Relaxed structures from a DFT study of the coincidence interface of Ir(111) with bcc Ta(110)

They can include metastable forms and reference structures, such as a clean host or a free molecule. Learned potentials proposed many of the starting structures, and made any amorphous part.

A slab (Ir48Ta40), relaxed in r2SCAN with the first 10 atoms held:
88
Lattice="-4.078 7.0634 0 -6.7967 -7.0634 0 0 0 28.9713" pbc="T T F"
Ta -5.845 -4.944 22.971
Ta -3.398 -3.532 22.971
Ta -6.389 -2.119 22.971
Ta -9.38 -0.706 22.971
Ta -3.942 -0.706 22.971
Ta -6.933 0.706 22.971
Ta -1.495 0.706 22.971
Ta -4.486 2.119 22.971
Ta -2.039 3.532 22.971
Ta -5.03 4.944 22.971
Ir -6.149 -5.934 7.118
Ir -7.504 -3.582 7.118
Ir -4.787 -3.584 7.118
Ir -8.868 -1.225 7.116
Ir -6.145 -1.225 7.115
Ir -3.43 -1.225 7.116
Ir -7.506 1.125 7.12
Ir -4.79 1.13 7.118
Ir -2.069 1.125 7.12
Ir -6.145 3.482 7.118
Ir -3.428 3.479 7.118
Ir -4.785 5.838 7.115
Ir -6.136 -4.37 9.288
Ir -7.506 -2.012 9.282
Ir -4.791 -2.007 9.284
Ir -2.069 -2.012 9.282
Ir -8.868 0.331 9.286
Ir -6.155 0.341 9.287
Ir -3.43 0.331 9.286
Ir -0.717 0.341 9.287
Ir -7.498 2.7 9.285
Ir -4.776 2.693 9.288
Ir -2.061 2.7 9.285
Ir -3.432 5.057 9.284
Ir -7.493 -5.133 11.485
Ir -8.887 -2.779 11.476
Ir -6.131 -2.813 11.471
Ir -3.45 -2.779 11.476
Ir -7.513 -0.454 11.509
Ir -2.075 -0.454 11.509
Ir -10.243 -0.418 11.481
Ir -4.806 -0.418 11.481
Ir -8.831 1.881 11.463
Ir -6.134 1.931 11.485
Ir -3.393 1.881 11.463
Ir -4.772 4.251 11.471
Ir -4.773 -3.642 13.698
Ir -7.523 -3.49 13.691
Ir -3.413 3.422 13.698
Ir -6.164 3.573 13.691
Ir -6.13 -5.884 13.754
Ir -6.158 -1.269 13.765
Ir -8.944 -1.211 13.792
Ir -3.507 -1.211 13.792
Ir -7.414 1.097 13.778
Ir -1.977 1.097 13.778
Ir -4.771 1.179 13.754
Ir -4.799 5.794 13.765
Ta -7.316 -4.344 16.046
Ta -4.899 -2.757 16.05
Ta -5.428 -0.022 16.028
Ta -8.5 1.446 16.046
Ta -3.063 1.446 16.046
Ta -5.956 2.72 16.046
Ta -3.54 4.306 16.05
Ta -4.068 7.041 16.028
Ta -7.807 -1.473 16.054
Ta -2.369 -1.473 16.054
Ta -5.843 -4.955 18.396
Ta -6.38 -2.127 18.394
Ta -9.359 -0.72 18.399
Ta -3.922 -0.72 18.399
Ta -6.943 0.703 18.398
Ta -1.505 0.703 18.398
Ta -4.483 2.109 18.396
Ta -7.47 3.522 18.37
Ta -2.032 3.522 18.37
Ta -5.021 4.936 18.394
Ta -7.341 -4.242 20.722
Ta -4.888 -2.83 20.723
Ta -7.878 -1.414 20.72
Ta -2.44 -1.414 20.72
Ta -5.435 -0.003 20.73
Ta -8.429 1.408 20.72
Ta -2.992 1.408 20.72
Ta -5.982 2.822 20.722
Ta -3.528 4.234 20.723
Ta -4.075 7.06 20.73

A slab (Ir48Ta40), relaxed in r2SCAN with the first 10 atoms held:
88
Lattice="-4.078 7.0634 0 -6.7967 -7.0634 0 0 0 28.9713" pbc="T T F"
Ta -5.845 -4.944 22.971
Ta -3.398 -3.532 22.971
Ta -6.389 -2.119 22.971
Ta -9.38 -0.706 22.971
Ta -3.942 -0.706 22.971
Ta -6.933 0.706 22.971
Ta -1.495 0.706 22.971
Ta -4.486 2.119 22.971
Ta -2.039 3.532 22.971
Ta -5.03 4.944 22.971
Ir -6.833 -6.305 7.118
Ir -8.195 -3.95 7.117
Ir -5.473 -3.948 7.117
Ir -9.557 -1.592 7.12
Ir -6.833 -1.597 7.123
Ir -4.12 -1.592 7.12
Ir -8.193 0.757 7.119
Ir -5.474 0.759 7.118
Ir -2.756 0.757 7.119
Ir -6.835 3.113 7.117
Ir -4.113 3.115 7.117
Ir -5.473 5.466 7.123
Ir -6.83 -4.735 9.285
Ir -8.197 -2.394 9.285
Ir -5.484 -2.383 9.29
Ir -2.759 -2.394 9.285
Ir -9.542 -0.031 9.286
Ir -6.827 -0.023 9.287
Ir -4.105 -0.031 9.286
Ir -1.389 -0.023 9.287
Ir -8.191 2.334 9.285
Ir -5.471 2.329 9.285
Ir -2.753 2.334 9.285
Ir -4.124 4.68 9.29
Ir -5.445 -5.54 11.467
Ir -6.844 -3.175 11.51
Ir -4.139 -3.143 11.485
Ir -8.167 -0.842 11.465
Ir -5.465 -0.789 11.484
Ir -2.729 -0.842 11.465
Ir -4.086 1.523 11.467
Ir -6.841 1.56 11.48
Ir -1.404 1.56 11.48
Ir -5.485 3.888 11.51
Ir -2.78 3.92 11.485
Ir -4.106 6.274 11.484
Ir -6.823 -6.213 13.715
Ir -8.149 0.694 13.678
Ir -2.712 0.694 13.678
Ir -5.464 0.85 13.715
Ir -5.508 -3.988 13.757
Ir -8.282 -3.922 13.805
Ir -6.761 -1.62 13.768
Ir -9.56 -1.547 13.764
Ir -4.122 -1.547 13.764
Ir -6.922 3.142 13.805
Ir -4.148 3.075 13.757
Ir -5.401 5.443 13.768
Ta -4.878 -2.831 16.032
Ta -7.944 -1.391 16.036
Ta -2.506 -1.391 16.036
Ta -5.441 -0.105 16.048
Ta -8.466 1.482 16.04
Ta -3.028 1.482 16.04
Ta -3.519 4.232 16.032
Ta -4.081 6.959 16.048
Ta -7.252 -4.307 16.071
Ta -5.893 2.756 16.071
Ta -5.836 -4.956 18.398
Ta -8.821 -3.545 18.405
Ta -6.405 -2.122 18.393
Ta -9.379 -0.72 18.392
Ta -3.941 -0.72 18.392
Ta -6.937 0.7 18.371
Ta -1.5 0.7 18.371
Ta -4.477 2.107 18.398
Ta -7.462 3.519 18.405
Ta -5.045 4.941 18.393
Ta -7.336 -4.24 20.721
Ta -4.892 -2.828 20.73
Ta -7.887 -1.417 20.719
Ta -2.45 -1.417 20.719
Ta -5.441 -0.004 20.722
Ta -0.004 -0.004 20.722
Ta -8.425 1.408 20.723
Ta -2.987 1.408 20.723
Ta -5.977 2.824 20.721
Ta -3.532 4.235 20.73

A slab (Ir48Ta40), relaxed in r2SCAN with the first 10 atoms held:
88
Lattice="-4.078 7.0634 0 -6.7967 -7.0634 0 0 0 28.9713" pbc="T T F"
Ta -5.845 -4.944 22.971
Ta -3.398 -3.532 22.971
Ta -6.389 -2.119 22.971
Ta -9.38 -0.706 22.971
Ta -3.942 -0.706 22.971
Ta -6.933 0.706 22.971
Ta -1.495 0.706 22.971
Ta -4.486 2.119 22.971
Ta -2.039 3.532 22.971
Ta -5.03 4.944 22.971
Ir -6.002 -5.784 7.121
Ir -7.356 -3.433 7.117
Ir -4.637 -3.435 7.119
Ir -8.717 -1.079 7.117
Ir -5.995 -1.077 7.117
Ir -3.279 -1.079 7.117
Ir -7.354 1.275 7.124
Ir -4.642 1.28 7.121
Ir -1.917 1.275 7.124
Ir -5.996 3.631 7.117
Ir -3.277 3.629 7.119
Ir -4.635 5.987 7.117
Ir -5.986 -4.223 9.286
Ir -7.352 -1.863 9.285
Ir -4.634 -1.858 9.286
Ir -1.914 -1.863 9.285
Ir -8.719 0.478 9.285
Ir -6.006 0.488 9.29
Ir -3.282 0.478 9.285
Ir -0.568 0.488 9.29
Ir -7.349 2.848 9.287
Ir -4.627 2.84 9.286
Ir -1.911 2.848 9.287
Ir -3.275 5.205 9.286
Ir -7.346 -4.982 11.483
Ir -5.966 -2.67 11.467
Ir -8.72 -2.633 11.482
Ir -3.283 -2.633 11.482
Ir -10.1 -0.273 11.486
Ir -7.366 -0.304 11.509
Ir -4.662 -0.273 11.486
Ir -1.929 -0.304 11.509
Ir -8.69 2.029 11.467
Ir -3.253 2.029 11.467
Ir -5.987 2.082 11.483
Ir -4.607 4.393 11.467
Ir -4.589 -3.5 13.674
Ir -7.342 -3.345 13.721
Ir -3.23 3.563 13.674
Ir -5.983 3.719 13.721
Ir -6.008 -5.742 13.767
Ir -6.035 -1.119 13.757
Ir -8.805 -1.047 13.812
Ir -3.368 -1.047 13.812
Ir -7.288 1.251 13.762
Ir -4.649 1.322 13.767
Ir -1.85 1.251 13.762
Ir -4.676 5.944 13.757
Ta -7.345 -4.329 16.047
Ta -4.936 -2.743 16.041
Ta -10.854 0.009 16.034
Ta -5.416 0.009 16.034
Ta -8.482 1.444 16.034
Ta -3.044 1.444 16.034
Ta -5.985 2.735 16.047
Ta -3.577 4.32 16.041
Ta -7.794 -1.47 16.075
Ta -2.357 -1.47 16.075
Ta -5.844 -4.951 18.391
Ta -3.403 -3.53 18.372
Ta -6.38 -2.124 18.399
Ta -9.365 -0.712 18.408
Ta -3.928 -0.712 18.408
Ta -6.949 0.711 18.392
Ta -1.511 0.711 18.392
Ta -4.485 2.112 18.391
Ta -2.044 3.533 18.372
Ta -5.02 4.94 18.399
Ta -7.344 -4.238 20.722
Ta -4.891 -2.827 20.723
Ta -7.88 -1.411 20.722
Ta -2.442 -1.411 20.722
Ta -10.873 0.001 20.73
Ta -5.435 0.001 20.73
Ta -8.431 1.412 20.719
Ta -2.993 1.412 20.719
Ta -5.985 2.825 20.722
Ta -3.531 4.236 20.723

A periodic cell (Ir72Ta40), relaxed in r2SCAN with the first 22 atoms held:
112
Lattice="-4.078 7.0634 0 -6.7967 -7.0634 0 -0.947 -0.6161 22.7645" pbc="T T T"
Ir -4.613 -1.829 1.116
Ir -3.254 5.235 1.116
Ir -6.13 -4.13 1.166
Ir -7.38 -1.756 1.168
Ir -1.943 -1.756 1.168
Ir -6.075 0.472 1.208
Ir -0.638 0.472 1.208
Ir -7.41 2.866 1.157
Ir -4.77 2.934 1.166
Ir -1.973 2.866 1.157
Ir -8.825 0.622 1.258
Ir -3.388 0.622 1.258
Ta -8.378 -6.227 21.646
Ta -6.576 -2.019 21.619
Ta -7.018 0.836 21.646
Ta -5.216 5.044 21.619
Ta -5.883 -4.932 21.661
Ta -8.95 -3.501 21.656
Ta -9.434 -0.748 21.654
Ta -3.997 -0.748 21.654
Ta -4.524 2.131 21.661
Ta -7.59 3.563 21.656
Ir -7.433 -4.96 3.444
Ir -8.758 -2.605 3.439
Ir -6.051 -2.572 3.412
Ir -3.32 -2.605 3.439
Ir -10.138 -0.247 3.439
Ir -4.701 -0.247 3.439
Ir -6.074 2.104 3.444
Ir -4.692 4.491 3.412
Ir -7.452 -0.212 3.456
Ir -2.015 -0.212 3.456
Ir -8.807 2.157 3.458
Ir -3.37 2.157 3.458
Ir -7.415 -3.37 5.648
Ir -6.056 3.694 5.648
Ir -6.069 -5.727 5.65
Ir -4.702 -3.356 5.653
Ir -8.786 -1.021 5.651
Ir -6.068 -1.013 5.651
Ir -3.348 -1.021 5.651
Ir -7.431 1.343 5.655
Ir -4.71 1.337 5.65
Ir -1.994 1.343 5.655
Ir -3.342 3.707 5.653
Ir -4.709 6.05 5.651
Ir -7.433 -6.506 7.869
Ir -6.058 -4.155 7.861
Ir -8.779 -4.149 7.867
Ir -10.139 -1.791 7.865
Ir -7.419 -1.798 7.866
Ir -4.702 -1.791 7.865
Ir -1.982 -1.798 7.866
Ir -8.787 0.545 7.864
Ir -3.349 0.545 7.864
Ir -6.073 0.558 7.869
Ir -7.419 2.915 7.867
Ir -4.698 2.909 7.861
Ir -7.416 -4.916 10.073
Ir -8.785 -2.565 10.078
Ir -6.034 -2.601 10.06
Ir -3.348 -2.565 10.078
Ir -10.169 -0.207 10.078
Ir -7.438 -0.239 10.104
Ir -4.732 -0.207 10.078
Ir -2.001 -0.239 10.104
Ir -8.761 2.095 10.059
Ir -6.056 2.148 10.073
Ir -3.323 2.095 10.059
Ir -4.675 4.462 10.06
Ir -4.66 -3.434 12.259
Ir -7.41 -3.285 12.311
Ir -6.112 -1.055 12.346
Ir -3.3 3.629 12.259
Ir -6.05 3.779 12.311
Ir -4.753 6.009 12.346
Ir -6.083 -5.678 12.362
Ir -8.877 -0.98 12.397
Ir -3.44 -0.98 12.397
Ir -7.362 1.317 12.352
Ir -1.925 1.317 12.352
Ir -4.723 1.385 12.362
Ta -7.444 -4.274 14.635
Ta -5.031 -2.692 14.626
Ta -10.949 0.065 14.625
Ta -5.511 0.065 14.625
Ta -8.574 1.491 14.62
Ta -3.136 1.491 14.62
Ta -6.085 2.79 14.635
Ta -3.672 4.372 14.626
Ta -7.885 -1.421 14.663
Ta -2.447 -1.421 14.663
Ta -5.939 -4.904 16.985
Ta -8.939 -3.485 16.96
Ta -6.477 -2.08 16.992
Ta -9.461 -0.661 16.999
Ta -4.024 -0.661 16.999
Ta -7.039 0.758 16.986
Ta -1.602 0.758 16.986
Ta -4.579 2.16 16.985
Ta -7.58 3.578 16.96
Ta -5.118 4.983 16.992
Ta -7.422 -4.197 19.295
Ta -5.001 -2.777 19.282
Ta -7.984 -1.358 19.289
Ta -2.547 -1.358 19.289
Ta -10.96 0.047 19.322
Ta -5.523 0.047 19.322
Ta -8.522 1.465 19.295
Ta -3.084 1.465 19.295
Ta -6.063 2.867 19.295
Ta -3.641 4.286 19.282

A periodic cell (Ir71Ta40), relaxed in r2SCAN with the first 22 atoms held:
111
Lattice="-4.078 7.0634 0 -6.7967 -7.0634 0 -0.947 -0.6161 22.7645" pbc="T T T"
Ir -4.613 -1.829 1.116
Ir -3.254 5.235 1.116
Ir -6.13 -4.13 1.166
Ir -7.38 -1.756 1.168
Ir -1.943 -1.756 1.168
Ir -6.075 0.472 1.208
Ir -0.638 0.472 1.208
Ir -7.41 2.866 1.157
Ir -4.77 2.934 1.166
Ir -1.973 2.866 1.157
Ir -8.825 0.622 1.258
Ir -3.388 0.622 1.258
Ta -8.378 -6.227 21.646
Ta -6.576 -2.019 21.619
Ta -7.018 0.836 21.646
Ta -5.216 5.044 21.619
Ta -5.883 -4.932 21.661
Ta -8.95 -3.501 21.656
Ta -9.434 -0.748 21.654
Ta -3.997 -0.748 21.654
Ta -4.524 2.131 21.661
Ta -7.59 3.563 21.656
Ir -7.437 -4.963 3.442
Ir -8.764 -2.61 3.439
Ir -6.067 -2.58 3.428
Ir -4.706 -0.252 3.439
Ir -10.143 -0.249 3.44
Ir -6.079 2.101 3.443
Ir -4.695 4.489 3.412
Ir -3.319 -2.601 3.469
Ir -7.457 -0.212 3.457
Ir -2.019 -0.212 3.456
Ir -8.812 2.155 3.46
Ir -3.376 2.154 3.464
Ir -6.079 -5.733 5.655
Ir -7.424 -3.374 5.656
Ir -4.711 -3.364 5.657
Ir -8.794 -1.027 5.655
Ir -6.072 -1.014 5.655
Ir -3.357 -1.015 5.662
Ir -7.435 1.337 5.658
Ir -4.713 1.336 5.653
Ir -2.006 1.34 5.66
Ir -6.06 3.686 5.66
Ir -3.351 3.699 5.657
Ir -4.717 6.047 5.656
Ir -7.464 -6.502 7.883
Ir -8.806 -4.162 7.891
Ir -6.075 -4.164 7.862
Ir -10.152 -1.812 7.875
Ir -7.427 -1.807 7.868
Ir -4.705 -1.797 7.867
Ir -1.996 -1.803 7.868
Ir -8.796 0.537 7.864
Ir -6.061 0.56 7.876
Ir -3.361 0.581 7.914
Ir -7.429 2.914 7.865
Ir -4.696 2.895 7.887
Ir -4.686 4.44 10.043
Ir -7.434 -4.922 10.074
Ir -8.811 -2.6 10.06
Ir -6.049 -2.6 10.058
Ir -3.363 -2.574 10.074
Ir -7.449 -0.26 10.103
Ir -10.186 -0.215 10.079
Ir -4.728 -0.187 10.072
Ir -2.017 -0.238 10.098
Ir -8.773 2.083 10.055
Ir -6.069 2.119 10.069
Ir -3.315 3.474 12.145
Ir -4.668 -3.459 12.267
Ir -7.448 -3.33 12.284
Ir -6.12 -1.101 12.346
Ir -3.439 -1.001 12.347
Ir -4.706 1.337 12.308
Ir -6.034 3.736 12.272
Ir -4.737 5.979 12.323
Ir -6.071 -5.711 12.351
Ir -8.885 -1.022 12.363
Ir -7.357 1.271 12.374
Ir -1.905 1.273 12.362
Ta -3.628 4.378 14.503
Ta -7.416 -4.25 14.627
Ta -5.003 -2.659 14.623
Ta -7.861 -1.391 14.638
Ta -2.425 -1.407 14.629
Ta -10.938 0.074 14.6
Ta -5.502 0.11 14.596
Ta -8.562 1.521 14.621
Ta -3.116 1.507 14.598
Ta -6.064 2.824 14.623
Ta -8.931 -3.465 16.924
Ta -5.927 -4.889 16.981
Ta -6.469 -2.064 16.982
Ta -9.448 -0.648 16.974
Ta -4.009 -0.644 16.979
Ta -7.022 0.776 16.982
Ta -1.585 0.771 16.972
Ta -4.563 2.179 16.962
Ta -7.562 3.598 16.952
Ta -5.097 4.999 16.96
Ta -7.417 -4.19 19.289
Ta -4.994 -2.766 19.278
Ta -7.98 -1.351 19.279
Ta -2.537 -1.35 19.278
Ta -10.953 0.051 19.311
Ta -5.517 0.053 19.317
Ta -8.514 1.476 19.295
Ta -3.077 1.473 19.285
Ta -6.053 2.877 19.286
Ta -3.634 4.294 19.266

A periodic cell (Ir71Ta40), relaxed in r2SCAN with the first 22 atoms held:
111
Lattice="-4.078 7.0634 0 -6.7967 -7.0634 0 -0.947 -0.6161 22.7645" pbc="T T T"
Ir -4.613 -1.829 1.116
Ir -3.254 5.235 1.116
Ir -6.13 -4.13 1.166
Ir -7.38 -1.756 1.168
Ir -1.943 -1.756 1.168
Ir -6.075 0.472 1.208
Ir -0.638 0.472 1.208
Ir -7.41 2.866 1.157
Ir -4.77 2.934 1.166
Ir -1.973 2.866 1.157
Ir -8.825 0.622 1.258
Ir -3.388 0.622 1.258
Ta -8.378 -6.227 21.646
Ta -6.576 -2.019 21.619
Ta -7.018 0.836 21.646
Ta -5.216 5.044 21.619
Ta -5.883 -4.932 21.661
Ta -8.95 -3.501 21.656
Ta -9.434 -0.748 21.654
Ta -3.997 -0.748 21.654
Ta -4.524 2.131 21.661
Ta -7.59 3.563 21.656
Ir -7.429 -4.958 3.444
Ir -8.752 -2.605 3.437
Ir -6.045 -2.57 3.412
Ir -3.316 -2.604 3.439
Ir -10.137 -0.248 3.44
Ir -6.071 2.102 3.444
Ir -4.688 4.492 3.418
Ir -7.458 -0.216 3.469
Ir -4.686 -0.238 3.467
Ir -2.007 -0.21 3.458
Ir -8.803 2.16 3.46
Ir -3.365 2.16 3.457
Ir -6.063 -5.727 5.653
Ir -7.41 -3.368 5.652
Ir -4.691 -3.356 5.658
Ir -8.781 -1.019 5.661
Ir -6.061 -1.014 5.65
Ir -3.337 -1.025 5.665
Ir -7.421 1.348 5.656
Ir -4.703 1.347 5.659
Ir -1.986 1.345 5.661
Ir -6.042 3.698 5.655
Ir -3.338 3.709 5.658
Ir -4.701 6.048 5.659
Ir -7.422 -6.523 7.883
Ir -6.049 -4.156 7.861
Ir -8.784 -4.14 7.878
Ir -10.147 -1.805 7.903
Ir -7.414 -1.799 7.864
Ir -4.687 -1.786 7.865
Ir -1.953 -1.811 7.905
Ir -8.773 0.545 7.866
Ir -3.341 0.548 7.866
Ir -6.058 0.558 7.868
Ir -7.387 2.923 7.876
Ir -4.688 2.938 7.899
Ir -7.412 -4.912 10.081
Ir -8.765 -2.554 10.072
Ir -6.022 -2.601 10.058
Ir -3.341 -2.577 10.075
Ir -10.171 -0.229 10.067
Ir -7.424 -0.228 10.094
Ir -4.719 -0.2 10.067
Ir -1.992 -0.234 10.088
Ir -8.752 2.09 10.06
Ir -3.313 2.107 10.058
Ir -6.03 2.184 10.067
Ir -3.317 3.67 12.176
Ir -5.943 3.784 12.22
Ir -6.059 -5.669 12.346
Ir -4.619 -3.445 12.28
Ir -7.373 -3.298 12.316
Ir -6.081 -1.057 12.333
Ir -3.393 -0.988 12.334
Ir -4.693 1.396 12.332
Ir -4.708 5.964 12.253
Ir -8.868 -0.993 12.366
Ir -7.344 1.3 12.357
Ir -1.888 1.31 12.372
Ta -7.456 -4.293 14.628
Ta -5.056 -2.685 14.621
Ta -7.903 -1.436 14.645
Ta -2.479 -1.413 14.635
Ta -10.98 0.032 14.569
Ta -5.556 0.094 14.607
Ta -8.604 1.473 14.61
Ta -3.156 1.478 14.605
Ta -6.154 2.818 14.57
Ta -3.709 4.337 14.575
Ta -8.961 -3.495 16.94
Ta -5.951 -4.908 16.978
Ta -6.497 -2.084 16.986
Ta -9.48 -0.667 16.971
Ta -4.042 -0.658 16.98
Ta -7.062 0.757 16.973
Ta -1.611 0.752 16.965
Ta -4.606 2.16 16.957
Ta -7.597 3.58 16.95
Ta -5.133 4.977 16.959
Ta -7.432 -4.202 19.288
Ta -5.008 -2.776 19.276
Ta -7.994 -1.364 19.282
Ta -2.553 -1.358 19.279
Ta -10.966 0.042 19.31
Ta -5.531 0.046 19.313
Ta -8.529 1.464 19.289
Ta -3.093 1.463 19.284
Ta -6.069 2.866 19.287
Ta -3.651 4.283 19.267

A periodic cell (Ir71Ta40), relaxed in r2SCAN with the first 22 atoms held:
111
Lattice="-4.078 7.0634 0 -6.7967 -7.0634 0 -0.947 -0.6161 22.7645" pbc="T T T"
Ir -4.613 -1.829 1.116
Ir -3.254 5.235 1.116
Ir -6.13 -4.13 1.166
Ir -7.38 -1.756 1.168
Ir -1.943 -1.756 1.168
Ir -6.075 0.472 1.208
Ir -0.638 0.472 1.208
Ir -7.41 2.866 1.157
Ir -4.77 2.934 1.166
Ir -1.973 2.866 1.157
Ir -8.825 0.622 1.258
Ir -3.388 0.622 1.258
Ta -8.378 -6.227 21.646
Ta -6.576 -2.019 21.619
Ta -7.018 0.836 21.646
Ta -5.216 5.044 21.619
Ta -5.883 -4.932 21.661
Ta -8.95 -3.501 21.656
Ta -9.434 -0.748 21.654
Ta -3.997 -0.748 21.654
Ta -4.524 2.131 21.661
Ta -7.59 3.563 21.656
Ir -7.438 -4.96 3.445
Ir -8.762 -2.606 3.439
Ir -6.055 -2.574 3.411
Ir -3.325 -2.607 3.445
Ir -4.701 -0.249 3.44
Ir -6.077 2.104 3.444
Ir -4.696 4.488 3.411
Ir -10.149 -0.254 3.45
Ir -7.447 -0.209 3.48
Ir -2.018 -0.213 3.458
Ir -8.813 2.155 3.46
Ir -3.375 2.156 3.46
Ir -7.42 -3.372 5.649
Ir -8.797 -1.026 5.649
Ir -6.077 -5.727 5.654
Ir -4.704 -3.358 5.656
Ir -6.071 -1.02 5.661
Ir -3.357 -1.027 5.661
Ir -7.441 1.344 5.665
Ir -4.717 1.334 5.656
Ir -2.003 1.338 5.66
Ir -6.065 3.692 5.652
Ir -3.352 3.703 5.66
Ir -4.719 6.046 5.663
Ir -7.445 -6.512 7.875
Ir -8.788 -4.155 7.868
Ir -6.051 -4.148 7.865
Ir -10.157 -1.797 7.868
Ir -7.427 -1.796 7.861
Ir -4.694 -1.814 7.902
Ir -2.01 -1.818 7.901
Ir -8.796 0.539 7.867
Ir -3.36 0.518 7.882
Ir -6.086 0.553 7.871
Ir -7.428 2.934 7.896
Ir -4.72 2.913 7.871
Ir -6.046 -2.612 10.045
Ir -8.772 2.11 10.049
Ir -7.426 -4.93 10.076
Ir -8.794 -2.568 10.078
Ir -2.036 -0.274 10.109
Ir -10.184 -0.209 10.075
Ir -7.447 -0.237 10.091
Ir -4.744 -0.209 10.069
Ir -3.335 2.09 10.071
Ir -6.071 2.153 10.055
Ir -4.676 4.466 10.065
Ir -4.623 -3.36 12.138
Ir -6.17 3.818 12.193
Ir -7.426 -3.276 12.318
Ir -6.113 -1.052 12.316
Ir -7.382 1.35 12.304
Ir -1.942 1.331 12.346
Ir -3.314 3.628 12.278
Ir -4.781 6.002 12.339
Ir -6.092 -5.663 12.365
Ir -8.892 -0.972 12.392
Ir -3.457 -0.995 12.37
Ir -4.731 1.404 12.353
Ta -6.034 2.812 14.539
Ta -7.432 -4.277 14.632
Ta -5.019 -2.72 14.558
Ta -2.441 -1.396 14.641
Ta -10.929 0.07 14.619
Ta -5.485 0.052 14.596
Ta -8.541 1.486 14.603
Ta -3.133 1.516 14.617
Ta -3.635 4.394 14.633
Ta -7.868 -1.412 14.653
Ta -7.558 3.576 16.909
Ta -5.917 -4.903 16.974
Ta -8.924 -3.481 16.962
Ta -6.448 -2.081 16.964
Ta -9.448 -0.66 16.997
Ta -4.011 -0.654 16.977
Ta -7.02 0.754 16.96
Ta -1.588 0.768 16.983
Ta -4.58 2.171 16.963
Ta -5.114 4.993 16.975
Ta -7.412 -4.194 19.292
Ta -4.989 -2.776 19.265
Ta -7.975 -1.36 19.284
Ta -2.543 -1.357 19.277
Ta -5.516 0.048 19.309
Ta -10.954 0.052 19.321
Ta -8.51 1.466 19.286
Ta -3.08 1.47 19.29
Ta -6.058 2.868 19.281
Ta -3.639 4.288 19.278

A slab (Ir72Ta40), relaxed in r2SCAN with the first 22 atoms held:
112
Lattice="-4.078 7.0634 0 -6.7967 -7.0634 0 0 0 33.5419" pbc="T T F"
Ta -5.883 -4.932 13.541
Ta -3.512 -3.501 13.536
Ta -6.576 -2.019 13.499
Ta -9.434 -0.748 13.534
Ta -3.997 -0.748 13.534
Ta -7.018 0.836 13.526
Ta -1.581 0.836 13.526
Ta -4.524 2.131 13.541
Ta -2.153 3.563 13.536
Ta -5.216 5.044 13.499
Ir -7.077 -4.746 15.811
Ir -8.327 -2.373 15.813
Ir -5.56 -2.445 15.76
Ir -2.89 -2.373 15.813
Ir -8.357 2.25 15.801
Ir -5.717 2.318 15.811
Ir -2.92 2.25 15.801
Ir -4.201 4.618 15.76
Ir -7.022 -0.145 15.852
Ir -1.585 -0.145 15.852
Ir -9.772 0.006 15.902
Ir -4.335 0.006 15.902
Ta -7.438 -4.193 6.599
Ta -4.983 -2.779 6.596
Ta -7.979 -1.366 6.6
Ta -2.541 -1.366 6.6
Ta -5.533 0.045 6.597
Ta -0.095 0.045 6.597
Ta -8.523 1.456 6.605
Ta -3.086 1.456 6.605
Ta -6.079 2.87 6.599
Ta -3.623 4.285 6.596
Ta -3.495 -3.487 8.839
Ta -6.486 -2.076 8.847
Ta -9.477 -0.66 8.848
Ta -4.039 -0.66 8.848
Ta -2.135 3.576 8.839
Ta -5.127 4.988 8.847
Ta -5.937 -4.899 8.851
Ta -7.022 0.751 8.85
Ta -1.585 0.751 8.85
Ta -4.578 2.164 8.851
Ta -7.416 -4.201 11.178
Ta -5.003 -2.775 11.163
Ta -7.987 -1.365 11.175
Ta -2.55 -1.365 11.175
Ta -5.526 0.042 11.199
Ta -0.088 0.042 11.199
Ta -8.523 1.463 11.183
Ta -3.086 1.463 11.183
Ta -6.056 2.863 11.178
Ta -3.644 4.288 11.163
Ir -5.676 -5.521 18.101
Ir -7 -3.189 18.056
Ir -4.269 -3.218 18.081
Ir -5.649 -0.861 18.084
Ir -8.399 -0.827 18.099
Ir -2.962 -0.827 18.099
Ir -7.022 1.49 18.084
Ir -4.317 1.542 18.101
Ir -1.585 1.49 18.084
Ir -2.909 3.845 18.081
Ir -5.641 3.874 18.056
Ir -4.289 6.202 18.084
Ir -7.018 -6.34 20.294
Ir -8.363 -3.982 20.293
Ir -5.649 -3.972 20.296
Ir -9.734 -1.634 20.295
Ir -7.016 -1.629 20.297
Ir -4.296 -1.634 20.295
Ir -1.579 -1.629 20.297
Ir -8.38 0.729 20.295
Ir -5.658 0.724 20.294
Ir -2.943 0.729 20.295
Ir -7.004 3.081 20.293
Ir -4.29 3.092 20.296
Ir -7.013 -4.766 22.513
Ir -8.371 -2.414 22.52
Ir -5.651 -2.413 22.518
Ir -2.934 -2.414 22.52
Ir -9.729 -0.058 22.518
Ir -7.011 -0.057 22.519
Ir -4.291 -0.058 22.518
Ir -1.573 -0.057 22.519
Ir -8.37 2.297 22.517
Ir -5.653 2.297 22.513
Ir -2.932 2.297 22.517
Ir -4.291 4.65 22.518
Ir -5.65 -5.55 24.724
Ir -7.008 -3.196 24.723
Ir -4.29 -3.195 24.726
Ir -8.37 -0.842 24.725
Ir -5.651 -0.841 24.725
Ir -2.933 -0.842 24.725
Ir -7.01 1.513 24.722
Ir -4.291 1.514 24.724
Ir -1.572 1.513 24.722
Ir -5.649 3.867 24.723
Ir -2.931 3.868 24.726
Ir -4.292 6.223 24.725
Ir -7.011 -6.334 26.895
Ir -8.37 -3.983 26.896
Ir -5.651 -3.982 26.895
Ir -9.73 -1.627 26.895
Ir -7.011 -1.628 26.895
Ir -4.293 -1.627 26.895
Ir -1.573 -1.628 26.895
Ir -8.368 0.726 26.895
Ir -5.652 0.73 26.895
Ir -2.93 0.726 26.895
Ir -7.011 3.081 26.896
Ir -4.292 3.081 26.895
